Relaxed structures from a DFT study of gaseous HfHF2; name: difluorohydridohafnium

They can include metastable forms and fragments. An ion may have rearranged or come apart. Learned potentials proposed many of the starting structures.

The neutral form of HfHF2 (2 F, 1 H and 1 Hf atoms, doublet), relaxed in ωB97X-D3(BJ):
4
pbc="F F F"
Hf -0.001 0.021 -0.012
H 0.416 -1.799 0.11
F -1.749 0.497 -0.612
F 1.334 1.281 0.515

The cation of HfHF2 (2 F, 1 H and 1 Hf atoms, charge +1, singlet), relaxed in ωB97X-D3(BJ):
4
pbc="F F F"
Hf 0.342 0.065 -0.412
H -0.76 1.447 -0.1
F -0.798 -1.35 -0.676
F 1.216 -0.162 1.188

The anion of HfHF2 (2 F, 1 H and 1 Hf atoms, charge -1, singlet), relaxed in ωB97X-D3(BJ):
4
pbc="F F F"
Hf -0.006 0.021 -0.002
H 0.444 -1.853 0.093
F -1.772 0.519 -0.65
F 1.334 1.313 0.56
